Relaxed structures from a DFT study of F on Te's site at the intrinsic stacking fault on (111) in ZnTe (F-43m)

They can include metastable forms and reference structures, such as a clean host or a free molecule. Learned potentials proposed many of the starting structures, and made any amorphous part.

A guest at one site (FTe95Zn96, charge +1), relaxed in r2SCAN:
192
Lattice="12.9704 -7.4884 0 0 14.9769 0 0 0 28.2747" pbc="T T T"
Te 6.489 -3.741 2.637
Te 10.813 -3.74 2.628
Te 0.003 0.003 2.629
Te 4.321 0.003 2.629
Te 8.642 0.005 2.63
Te 2.162 3.748 2.628
Te 6.481 3.749 2.628
Te 10.805 3.747 2.637
Te 0.001 7.496 2.628
Te 4.323 7.496 2.628
Te 8.652 7.493 2.63
Te 2.162 11.232 2.626
Zn 8.654 -4.988 3.514
Zn 2.162 -1.248 3.511
Zn 6.482 -1.243 3.513
Zn 10.809 -1.24 3.504
Zn 0.002 2.5 3.512
Zn 4.322 2.5 3.512
Zn 8.64 2.501 3.514
Zn 2.162 6.247 3.507
Zn 6.486 6.248 3.504
Zn 10.812 6.246 3.513
Zn 0 9.993 3.516
Zn 4.324 9.993 3.517
Te 8.659 -4.978 6.165
Te 2.162 -1.231 6.165
Te 6.483 -1.232 6.163
Te 10.808 -1.227 6.152
Te 0.002 2.513 6.163
Te 4.322 2.513 6.163
Te 8.636 2.51 6.165
Te 2.162 6.261 6.155
Te 6.486 6.261 6.152
Te 10.811 6.257 6.164
Te -0.001 10.013 6.168
Te 4.325 10.013 6.168
Zn 8.649 -2.478 7.03
Zn 2.162 1.264 7.04
Zn 10.806 1.27 7.029
Zn -0.001 5.014 7.029
Zn 4.325 5.014 7.029
Zn 8.645 5.011 7.03
Zn 2.162 8.759 7.031
Zn 6.489 8.759 7.029
Zn 10.82 -6.229 7.052
Zn 4.323 -2.467 7.059
Zn 6.475 1.26 7.052
Zn 0.001 12.51 7.06
Te 10.827 -6.225 9.711
Te 8.647 -2.468 9.68
Te 12.964 -2.464 9.68
Te 4.32 -2.443 9.721
Te 2.162 1.285 9.701
Te 6.468 1.263 9.711
Te 10.804 1.283 9.681
Te 4.33 5.024 9.68
Te 8.647 5.02 9.68
Te 2.162 8.77 9.682
Te 6.49 8.771 9.681
Te 0.004 12.534 9.721
Zn 2.162 3.785 10.547
Zn 6.484 -3.71 10.562
Zn 10.804 -3.72 10.557
Zn 8.648 0.027 10.56
Zn 12.967 0.035 10.551
Zn 0.027 0.052 10.646
Zn 4.297 0.052 10.645
Zn 6.491 3.768 10.556
Zn 10.81 3.778 10.562
Zn 4.328 7.523 10.551
Zn 8.647 7.516 10.56
Zn 2.162 11.262 10.571
Te 6.482 -3.697 13.228
Te 10.797 -3.724 13.22
Te 8.652 0.026 13.225
Te 12.96 0.054 13.213
Te 6.497 3.765 13.22
Te 10.812 3.791 13.228
Te 2.162 3.866 13.21
Te 4.334 7.542 13.213
Te 8.642 7.514 13.226
Te 2.162 11.263 13.24
Te 0.075 0.09 13.346
Te 4.249 0.09 13.346
Zn 10.806 -6.227 14.085
Zn 8.649 -2.468 14.116
Zn 4.321 -2.447 14.091
Zn 12.934 -2.435 14.085
Zn 6.488 1.261 14.085
Zn 10.805 1.292 14.11
Zn 8.645 5.02 14.115
Zn 4.36 5.054 14.085
Zn 2.162 8.758 14.11
Zn 6.489 8.781 14.11
Zn 0.003 12.53 14.091
Zn 2.162 1.49 14.31
F 2.162 1.968 16.259
Te 12.952 -2.525 16.734
Te 4.342 4.963 16.734
Te 10.763 -6.21 16.764
Te 8.633 -2.506 16.777
Te 10.825 1.218 16.77
Te 6.531 1.279 16.763
Te 8.661 4.982 16.777
Te 2.162 8.716 16.771
Te 6.469 8.707 16.77
Te 0.013 12.421 16.766
Te 4.311 12.421 16.766
Zn 2.162 3.628 17.381
Zn 10.799 -3.716 17.697
Zn 8.678 -0.016 17.68
Zn 10.793 3.694 17.681
Zn 6.495 3.773 17.697
Zn 0.015 7.452 17.667
Zn 4.308 7.452 17.667
Zn 8.615 7.472 17.68
Zn 2.162 11.18 17.725
Zn 6.501 11.182 17.681
Zn 4.817 -0.288 17.862
Zn 12.477 7.2 17.862
Te 2.162 3.636 20.11
Te 10.801 -3.763 20.322
Te 8.645 -0.025 20.32
Te 6.492 3.726 20.323
Te 10.811 3.709 20.319
Te 0.002 7.439 20.302
Te 4.322 7.439 20.302
Te 8.649 7.463 20.32
Te 2.162 11.169 20.34
Te 6.483 11.198 20.319
Te 4.319 -0.029 20.366
Te 0.005 14.947 20.366
Zn 2.162 6.132 21.114
Zn 6.508 -1.295 21.237
Zn 10.807 -1.269 21.213
Zn 12.957 2.437 21.216
Zn 0.016 2.514 21.178
Zn 4.307 2.515 21.178
Zn 8.647 2.467 21.215
Zn 6.487 6.219 21.214
Zn 10.785 6.194 21.237
Zn 4.337 9.926 21.216
Zn 8.647 9.956 21.215
Zn 2.162 13.642 21.219
Te 0.008 2.479 23.818
Te 4.315 2.48 23.818
Te 12.969 2.463 23.849
Te 2.162 6.187 23.777
Te 4.325 9.952 23.849
Te 6.486 -1.274 23.863
Te 10.809 -1.267 23.85
Te 8.645 2.477 23.851
Te 6.485 6.221 23.85
Te 10.807 6.215 23.863
Te 8.648 9.965 23.851
Te 2.162 13.705 23.851
Zn 8.655 -2.518 24.744
Zn 2.162 1.235 24.726
Zn 6.477 1.234 24.725
Zn 10.804 1.226 24.743
Zn 0.007 4.973 24.723
Zn 4.316 4.973 24.723
Zn 8.639 4.971 24.744
Zn 2.162 8.681 24.704
Zn 6.49 8.715 24.743
Zn 10.817 8.723 24.725
Zn 0.001 12.448 24.739
Zn 4.323 12.448 24.739
Te 8.648 -2.505 27.382
Te 2.162 1.239 27.367
Te 6.479 1.241 27.368
Te 10.806 1.239 27.381
Te 0.004 4.983 27.365
Te 4.32 4.983 27.365
Te 8.646 4.983 27.383
Te 2.162 8.714 27.353
Te 6.488 8.727 27.382
Te 10.815 8.729 27.368
Te 0.001 12.467 27.378
Te 4.323 12.467 27.378
Zn 10.815 -3.752 28.257
Zn 4.321 -0.01 28.257
Zn 8.641 -0.005 28.259
Zn 2.162 3.736 28.257
Zn 6.48 3.737 28.258
Zn 10.807 3.735 28.266
Zn 0.002 7.479 28.257
Zn 4.322 7.479 28.257
Zn 8.654 7.483 28.259
Zn 2.162 11.21 28.253
Zn 6.487 11.223 28.266
Zn 0.003 14.967 28.257

A guest at one site (FTe95Zn96, charge +1), relaxed in r2SCAN:
192
Lattice="12.9704 -7.4884 0 0 14.9769 0 0 0 28.2747" pbc="T T T"
Te 6.484 -3.744 2.628
Te 10.809 -3.744 2.633
Te 0 -0.001 2.63
Te 4.324 0 2.626
Te 8.646 0.001 2.628
Te 2.163 3.744 2.63
Te 6.486 3.744 2.626
Te 10.81 3.744 2.628
Te 0.001 7.49 2.63
Te 4.324 7.488 2.628
Te 8.646 7.487 2.63
Te 2.162 11.232 2.626
Zn 8.645 -4.992 3.505
Zn 2.163 -1.249 3.504
Zn 6.485 -1.248 3.504
Zn 10.808 -1.246 3.505
Zn 0.002 2.495 3.505
Zn 4.325 2.495 3.504
Zn 8.648 2.497 3.505
Zn 2.162 6.241 3.505
Zn 6.485 6.239 3.507
Zn 10.808 6.239 3.505
Zn 0.001 9.985 3.506
Zn 4.323 9.984 3.505
Te 12.969 -4.992 6.157
Te 2.161 -1.249 6.157
Te 6.482 -1.246 6.154
Te 10.805 -1.244 6.155
Te 4.323 2.497 6.157
Te 8.647 2.498 6.156
Te 2.161 6.242 6.155
Te 6.487 6.24 6.157
Te 10.807 6.239 6.155
Te 0 9.983 6.157
Te 4.322 9.983 6.156
Te 8.641 9.986 6.155
Zn 8.643 -2.494 7.026
Zn 12.967 -2.492 7.021
Zn 2.161 1.248 7.023
Zn 6.486 1.249 7.027
Zn 10.808 1.251 7.034
Zn 4.324 4.995 7.025
Zn 8.647 4.992 7.035
Zn 12.968 4.99 7.025
Zn 2.162 8.737 7.035
Zn 6.482 8.735 7.034
Zn 10.803 8.737 7.021
Zn 4.323 12.479 7.027
Te 8.637 -2.491 9.678
Te 12.959 -2.488 9.674
Te 2.159 1.249 9.691
Te 6.49 1.253 9.683
Te 10.808 1.256 9.688
Te 4.327 4.996 9.68
Te 8.649 4.993 9.69
Te 12.968 4.987 9.68
Te 2.162 8.734 9.69
Te 6.478 8.733 9.688
Te 10.795 8.742 9.674
Te 4.321 12.473 9.683
Zn 10.798 -3.738 10.545
Zn 4.339 -0.009 10.538
Zn 2.155 3.768 10.533
Zn 12.946 7.482 10.533
Zn 8.652 0.002 10.563
Zn 12.966 0.005 10.567
Zn 6.485 3.749 10.563
Zn 10.81 3.749 10.581
Zn 4.32 7.485 10.581
Zn 8.64 7.489 10.567
Zn 2.157 11.23 10.564
Zn 6.486 11.227 10.563
Te 10.783 -3.729 13.208
Te 4.362 -0.023 13.233
Te 8.658 0.004 13.229
Te 12.965 0.002 13.23
Te 2.148 3.812 13.219
Te 6.493 3.757 13.232
Te 10.822 3.757 13.248
Te 4.319 7.47 13.248
Te 8.642 7.491 13.23
Te 12.905 7.466 13.219
Te 2.154 11.219 13.232
Te 6.488 11.221 13.229
Zn 2.141 1.26 13.499
Zn 10.768 -6.196 14.127
Zn 8.632 -2.487 14.13
Zn 12.911 -2.484 14.127
Zn 6.519 1.272 14.096
Zn 10.816 1.26 14.134
Zn 8.659 5.003 14.134
Zn 2.158 8.721 14.134
Zn 6.478 8.724 14.134
Zn 4.319 12.439 14.096
Zn 4.35 4.984 14.17
Zn 0.02 12.461 14.17
Te 10.798 -6.196 16.773
Te 8.61 -2.474 16.784
Te 12.926 -2.509 16.773
Te 6.528 1.289 16.762
Te 10.85 1.302 16.787
Te 4.19 4.844 16.811
Te 8.641 4.992 16.786
Te 2.159 8.742 16.786
Te 6.46 8.674 16.787
Te 4.31 12.424 16.762
Te 0.062 12.671 16.811
F 1.499 1.631 17.304
Zn 10.757 -3.714 17.682
Zn 8.703 0.029 17.677
Zn 0.073 0.283 17.716
Zn 1.953 3.541 17.716
Zn 6.452 3.79 17.698
Zn 10.864 3.831 17.669
Zn 4.276 7.397 17.669
Zn 0.011 7.483 17.679
Zn 8.658 7.482 17.679
Zn 2.106 11.239 17.697
Zn 6.489 11.17 17.677
Zn 4.821 -0.287 17.864
Te 10.809 -3.744 20.323
Te 0.023 0.03 20.333
Te 8.656 0.004 20.316
Te 2.148 3.71 20.332
Te 6.5 3.75 20.326
Te 10.827 3.756 20.31
Te 0.002 7.481 20.317
Te 4.323 7.467 20.309
Te 8.655 7.492 20.317
Te 2.164 11.218 20.326
Te 6.487 11.223 20.316
Te 4.322 0.001 20.364
Zn 8.654 -4.993 21.213
Zn 6.514 -1.264 21.227
Zn 10.814 -1.253 21.213
Zn 4.341 2.529 21.217
Zn 8.668 2.501 21.202
Zn 12.969 2.486 21.212
Zn 2.161 6.228 21.195
Zn 6.494 6.248 21.212
Zn 10.819 6.248 21.195
Zn 4.331 9.964 21.202
Zn 2.142 13.698 21.217
Zn 12.959 -4.985 21.262
Te 8.655 2.499 23.842
Te 2.164 6.23 23.838
Te 6.49 6.24 23.849
Te 10.819 6.243 23.838
Te 0.003 9.981 23.849
Te 4.326 9.976 23.842
Te 12.965 -4.989 23.884
Te 6.495 -1.254 23.857
Te 2.168 -1.249 23.851
Te 10.812 -1.247 23.852
Te 4.328 2.492 23.851
Te 8.648 9.982 23.852
Zn 8.659 -2.503 24.741
Zn 2.163 1.248 24.739
Zn 6.496 1.249 24.731
Zn 10.811 1.248 24.736
Zn 0.003 5.001 24.746
Zn 4.328 4.993 24.732
Zn 8.657 4.995 24.727
Zn 2.165 8.727 24.727
Zn 6.487 8.735 24.736
Zn 10.803 8.73 24.746
Zn 0.002 12.477 24.733
Zn 4.328 12.471 24.731
Te 4.326 -2.499 27.373
Te 8.65 -2.498 27.381
Te 2.165 1.246 27.379
Te 6.489 1.248 27.373
Te 10.811 1.249 27.377
Te 0.002 4.995 27.385
Te 4.326 4.991 27.374
Te 8.651 4.992 27.371
Te 2.164 8.734 27.371
Te 6.486 8.735 27.377
Te 10.808 8.734 27.385
Te 0.003 12.48 27.374
Zn 6.487 -3.746 28.257
Zn 10.811 -3.745 28.262
Zn 0.002 -0.002 28.258
Zn 4.328 -0.002 28.255
Zn 8.65 0 28.257
Zn 2.165 3.744 28.258
Zn 6.489 3.744 28.254
Zn 10.811 3.745 28.256
Zn 0.002 7.492 28.26
Zn 4.324 7.487 28.257
Zn 8.646 7.486 28.26
Zn 2.164 11.23 28.254

A guest at one site (FTe95Zn96, charge +1), relaxed in r2SCAN:
192
Lattice="12.9704 -7.4884 0 0 14.9769 0 0 0 28.2747" pbc="T T T"
Te 6.492 -3.749 2.633
Te 10.799 -3.738 2.617
Te 4.325 -0.004 2.626
Te 8.647 0 2.626
Te 12.966 0.001 2.618
Te 2.162 3.744 2.617
Te 6.495 3.75 2.617
Te 10.802 3.739 2.633
Te 4.328 7.49 2.618
Te 8.647 7.488 2.626
Te 12.969 7.485 2.626
Te 2.162 11.218 2.621
Zn 12.957 -4.985 3.464
Zn 6.491 -1.253 3.499
Zn 10.809 -1.245 3.501
Zn 4.338 2.504 3.464
Zn 8.641 2.489 3.515
Zn 12.965 2.493 3.504
Zn 2.162 6.246 3.471
Zn 6.485 6.243 3.501
Zn 10.804 6.236 3.499
Zn 4.329 9.982 3.504
Zn 8.653 9.977 3.515
Zn 2.162 13.709 3.472
Te 12.928 -4.967 6.143
Te 4.366 2.522 6.143
Te 2.162 6.267 6.129
Te 2.162 13.67 6.15
Te 8.666 -5.005 6.173
Te 6.499 -1.257 6.156
Te 10.806 -1.247 6.157
Te 8.628 2.484 6.173
Te 12.962 2.488 6.159
Te 6.488 6.242 6.157
Te 10.795 6.231 6.155
Te 4.332 9.977 6.159
Zn 2.162 1.242 6.45
Zn 4.364 -2.514 7.043
Zn 8.656 -2.511 7.05
Zn 0.022 5.036 7.007
Zn 4.302 5.036 7.007
Zn 8.639 4.978 7.05
Zn 12.93 4.974 7.043
Zn 2.162 8.755 7.047
Zn 6.494 1.212 7.085
Zn 10.798 1.248 7.051
Zn 6.496 8.737 7.051
Zn 10.8 8.7 7.085
Te 11.004 -6.28 9.719
Te 8.653 -2.5 9.694
Te 12.923 -2.479 9.666
Te 6.291 1.209 9.72
Te 10.742 1.258 9.697
Te 4.371 5.009 9.666
Te 8.641 4.989 9.694
Te 2.162 8.693 9.69
Te 6.552 8.746 9.697
Te 0.03 12.454 9.681
Te 4.294 12.454 9.681
F 2.162 0.481 10.228
Zn 10.792 -3.788 10.606
Zn 6.488 -3.73 10.589
Zn 0.277 -0.077 10.631
Zn 4.047 -0.077 10.631
Zn 8.543 0.005 10.581
Zn 12.917 0.033 10.586
Zn 6.502 3.701 10.606
Zn 10.806 3.759 10.589
Zn 4.377 7.521 10.585
Zn 8.752 7.493 10.581
Zn 2.162 11.172 10.578
Zn 2.162 4.312 10.787
Te 6.479 -3.732 13.236
Te 10.805 -3.736 13.246
Te 8.634 0.01 13.231
Te 12.963 0.011 13.234
Te 6.489 3.753 13.246
Te 10.815 3.756 13.236
Te 4.331 7.499 13.234
Te 8.66 7.498 13.231
Te 2.162 11.228 13.229
Te 0.02 0.006 13.251
Te 4.304 0.006 13.251
Te 2.162 3.75 13.296
Zn 10.809 -6.231 14.136
Zn 8.636 -2.484 14.136
Zn 6.484 1.258 14.136
Zn 10.797 1.261 14.131
Zn 8.658 5.004 14.136
Zn 2.162 8.74 14.136
Zn 6.497 8.749 14.131
Zn 0.011 12.477 14.141
Zn 4.313 12.477 14.141
Zn 12.948 -2.472 14.157
Zn 2.162 1.207 14.182
Zn 4.346 5.017 14.157
Te 10.814 -6.235 16.783
Te 4.321 -2.489 16.787
Te 8.647 -2.488 16.783
Te 12.965 -2.482 16.797
Te 2.162 1.268 16.811
Te 6.48 1.253 16.783
Te 10.804 1.258 16.779
Te 4.329 5.006 16.797
Te 8.648 5.001 16.783
Te 2.162 8.742 16.783
Te 6.49 8.746 16.779
Te 0.003 12.488 16.787
Zn 6.486 -3.736 17.673
Zn 10.804 -3.74 17.676
Zn -0.001 0.004 17.682
Zn 4.325 0.004 17.682
Zn 8.646 0.007 17.673
Zn 12.966 0.017 17.677
Zn 6.49 3.748 17.676
Zn 2.162 3.77 17.686
Zn 10.808 3.752 17.673
Zn 4.328 7.506 17.677
Zn 8.649 7.496 17.673
Zn 2.162 11.237 17.676
Te 6.486 -3.738 20.314
Te 10.808 -3.739 20.316
Te 0 0.005 20.32
Te 4.323 0.005 20.32
Te 8.646 0.006 20.313
Te 6.486 3.75 20.316
Te 2.162 3.754 20.323
Te 10.808 3.75 20.314
Te -0.001 7.497 20.316
Te 4.325 7.497 20.316
Te 8.648 7.495 20.313
Te 2.162 11.238 20.317
Zn 8.646 -4.987 21.197
Zn 2.162 -1.245 21.2
Zn 6.487 -1.243 21.197
Zn 10.808 -1.242 21.195
Zn -0.001 2.502 21.198
Zn 4.325 2.502 21.198
Zn 8.648 2.501 21.197
Zn 6.487 6.247 21.195
Zn 10.808 6.245 21.197
Zn 2.162 6.252 21.197
Zn -0.001 9.993 21.198
Zn 4.325 9.993 21.198
Te 8.648 -4.988 23.842
Te 2.162 -1.246 23.846
Te 6.485 -1.245 23.843
Te 10.808 -1.244 23.841
Te 0 2.5 23.843
Te 4.324 2.5 23.843
Te 8.646 2.5 23.842
Te 2.162 6.246 23.843
Te 6.486 6.245 23.842
Te 10.809 6.244 23.843
Te -0.001 9.989 23.844
Te 4.324 9.989 23.844
Zn 10.809 -6.237 24.72
Zn 4.325 -2.493 24.724
Zn 8.647 -2.492 24.719
Zn 2.162 1.251 24.719
Zn 6.485 1.251 24.72
Zn 10.808 1.252 24.719
Zn 0 4.997 24.717
Zn 4.324 4.997 24.717
Zn 8.648 4.996 24.719
Zn 2.162 8.742 24.719
Zn 6.486 8.741 24.719
Zn -0.001 12.484 24.724
Te 10.809 -6.239 27.371
Te 4.326 -2.497 27.375
Te 8.645 -2.493 27.37
Te 2.162 1.247 27.37
Te 6.485 1.249 27.371
Te 10.807 1.251 27.369
Te -0.001 4.994 27.368
Te 4.324 4.994 27.368
Te 8.649 4.995 27.37
Te 12.968 4.992 27.375
Te 2.162 8.736 27.368
Te 6.487 8.739 27.369
Zn 10.806 -3.742 28.237
Zn 0 0 28.243
Zn 4.324 0 28.243
Zn 8.647 0.002 28.246
Zn 12.968 0.003 28.239
Zn 2.162 3.745 28.235
Zn 6.488 3.747 28.236
Zn 4.326 7.491 28.239
Zn 8.647 7.49 28.246
Zn 2.162 11.231 28.24
Zn 6.488 -3.745 28.252
Zn 10.806 3.743 28.252

A guest at one site (FTe95Zn96, charge +1), relaxed in r2SCAN:
192
Lattice="12.9704 -7.4884 0 0 14.9769 0 0 0 28.2747" pbc="T T T"
Te 6.485 -3.744 2.619
Te 10.799 -3.738 2.611
Te 0.001 0 2.611
Te 4.328 0 2.62
Te 8.655 -0.003 2.627
Te 2.164 3.748 2.62
Te 10.81 3.74 2.612
Te 6.498 3.752 2.614
Te 0.001 7.488 2.619
Te 4.325 7.497 2.627
Te 8.644 7.492 2.612
Te 2.162 11.221 2.611
Zn 12.957 -4.984 3.457
Zn 6.492 -1.25 3.493
Zn 10.818 -1.249 3.509
Zn 4.341 2.506 3.466
Zn 8.653 2.493 3.497
Zn 12.968 2.495 3.495
Zn 2.163 6.248 3.493
Zn 6.486 6.247 3.497
Zn 10.804 6.238 3.465
Zn 4.327 9.994 3.509
Zn 8.645 9.983 3.495
Zn 2.163 13.713 3.457
Te 12.927 -4.968 6.137
Te 6.5 -1.255 6.149
Te 4.374 2.526 6.144
Te 10.785 6.227 6.122
Te 2.163 6.257 6.149
Te 2.161 13.679 6.137
Te 8.644 -4.99 6.151
Te 10.829 -1.258 6.166
Te 8.658 2.493 6.152
Te 6.488 6.251 6.152
Te 0 9.981 6.151
Te 4.325 10.008 6.166
Zn 2.167 1.251 6.443
Zn 8.664 -2.496 7.043
Zn 6.521 1.222 7.036
Zn 10.814 1.239 7.045
Zn 4.319 5.037 7.036
Zn 8.631 4.983 7.041
Zn 12.922 4.99 7.001
Zn 6.48 8.746 7.045
Zn 10.782 8.696 7.001
Zn 2.17 8.751 7.043
Zn 4.359 -2.485 7.079
Zn 0.027 5.018 7.079
Te 10.77 -6.208 9.659
Te 8.653 -2.499 9.687
Te 4.26 -2.308 9.713
Te 10.834 1.185 9.69
Te 6.493 1.288 9.675
Te 0.132 4.844 9.713
Te 4.362 4.98 9.674
Te 8.685 5.014 9.683
Te 2.162 8.744 9.687
Te 6.443 8.79 9.69
Te 0.009 12.431 9.659
F 2.826 1.632 10.221
Zn 6.429 -3.656 10.574
Zn 10.839 -3.708 10.599
Zn 8.635 -0.009 10.582
Zn 4.251 0.278 10.624
Zn 2.367 3.542 10.624
Zn 10.807 3.682 10.579
Zn 6.537 3.774 10.571
Zn 0.048 7.396 10.574
Zn 4.31 7.483 10.582
Zn 8.592 7.518 10.579
Zn 2.209 11.241 10.599
Zn 12.478 7.204 10.782
Te 10.8 -3.745 13.24
Te 4.308 0.014 13.244
Te 8.634 -0.001 13.229
Te 12.969 -0.016 13.224
Te 2.166 3.724 13.244
Te 6.489 3.747 13.223
Te 10.803 3.732 13.228
Te 4.316 7.477 13.229
Te 8.633 7.49 13.228
Te 2.156 11.225 13.24
Te 6.47 11.239 13.224
Te 12.965 7.485 13.29
Zn 8.631 -2.493 14.13
Zn 12.962 -2.502 14.13
Zn 10.803 1.232 14.124
Zn 6.483 1.259 14.134
Zn 4.332 4.985 14.135
Zn 8.644 4.99 14.13
Zn 2.156 8.721 14.13
Zn 6.469 8.74 14.124
Zn 4.315 12.476 14.13
Zn 2.197 1.268 14.175
Zn 12.96 4.96 14.151
Zn 10.776 8.744 14.151
Te 4.317 -2.494 16.776
Te 8.64 -2.499 16.776
Te 2.145 1.238 16.805
Te 6.479 1.247 16.78
Te 10.803 1.239 16.772
Te -0.001 4.986 16.776
Te 4.319 4.987 16.78
Te 8.643 4.99 16.776
Te 12.962 4.981 16.791
Te 2.155 8.732 16.776
Te 6.475 8.736 16.772
Te 10.794 8.735 16.79
Zn 10.803 -3.742 17.67
Zn 4.321 -0.003 17.675
Zn 8.641 -0.004 17.666
Zn 12.966 -0.005 17.666
Zn 2.158 3.744 17.675
Zn 6.482 3.742 17.67
Zn 10.797 3.732 17.671
Zn 4.317 7.485 17.666
Zn 8.63 7.484 17.67
Zn 12.949 7.476 17.68
Zn 2.162 11.227 17.67
Zn 6.479 11.231 17.666
Te 10.804 -3.746 20.309
Te 4.32 -0.002 20.314
Te 8.642 -0.003 20.307
Te 12.966 -0.004 20.307
Te 2.158 3.742 20.314
Te 6.481 3.742 20.31
Te 10.802 3.738 20.31
Te 4.319 7.486 20.307
Te 8.639 7.485 20.31
Te 12.962 7.484 20.317
Te 2.158 11.229 20.309
Te 6.48 11.231 20.307
Zn 12.965 -4.994 21.191
Zn 6.482 -1.251 21.19
Zn 10.804 -1.249 21.19
Zn 4.321 2.495 21.193
Zn 8.641 2.491 21.192
Zn 12.966 2.492 21.189
Zn 2.158 6.24 21.19
Zn 6.478 6.238 21.192
Zn 10.799 6.235 21.191
Zn 4.32 9.982 21.19
Zn 8.641 9.983 21.189
Zn 2.158 13.725 21.191
Te 12.968 -4.994 23.837
Te 10.806 -1.25 23.836
Te 6.483 -1.249 23.836
Te 4.322 2.496 23.84
Te 8.644 2.493 23.837
Te 12.968 2.494 23.835
Te 2.159 6.239 23.836
Te 6.481 6.239 23.837
Te 10.804 6.238 23.836
Te 4.32 9.983 23.836
Te 8.643 9.984 23.835
Te 2.159 13.727 23.837
Zn 8.644 -2.497 24.713
Zn 12.968 -2.497 24.713
Zn 2.16 1.247 24.712
Zn 6.484 1.246 24.717
Zn 10.806 1.246 24.713
Zn 4.321 4.992 24.717
Zn 8.643 4.99 24.712
Zn 12.967 4.99 24.711
Zn 2.159 8.735 24.713
Zn 6.482 8.736 24.713
Zn 10.805 8.735 24.711
Zn 4.321 12.48 24.713
Te 10.807 -6.241 27.361
Te 4.323 -2.496 27.364
Te 8.644 -2.495 27.363
Te 2.163 1.249 27.363
Te 6.487 1.247 27.368
Te 10.808 1.245 27.363
Te 0 4.992 27.364
Te 4.323 4.995 27.368
Te 8.647 4.993 27.362
Te 2.161 8.733 27.363
Te 6.482 8.737 27.363
Te -0.001 12.479 27.361
Zn 10.806 -3.743 28.23
Zn 0 0 28.228
Zn 4.324 0 28.236
Zn 8.65 -0.002 28.245
Zn 2.162 3.745 28.236
Zn 6.487 3.745 28.234
Zn 10.808 3.741 28.233
Zn -0.001 7.488 28.24
Zn 4.323 7.491 28.246
Zn 8.644 7.49 28.233
Zn 2.161 11.23 28.23
Zn 6.484 11.232 28.239
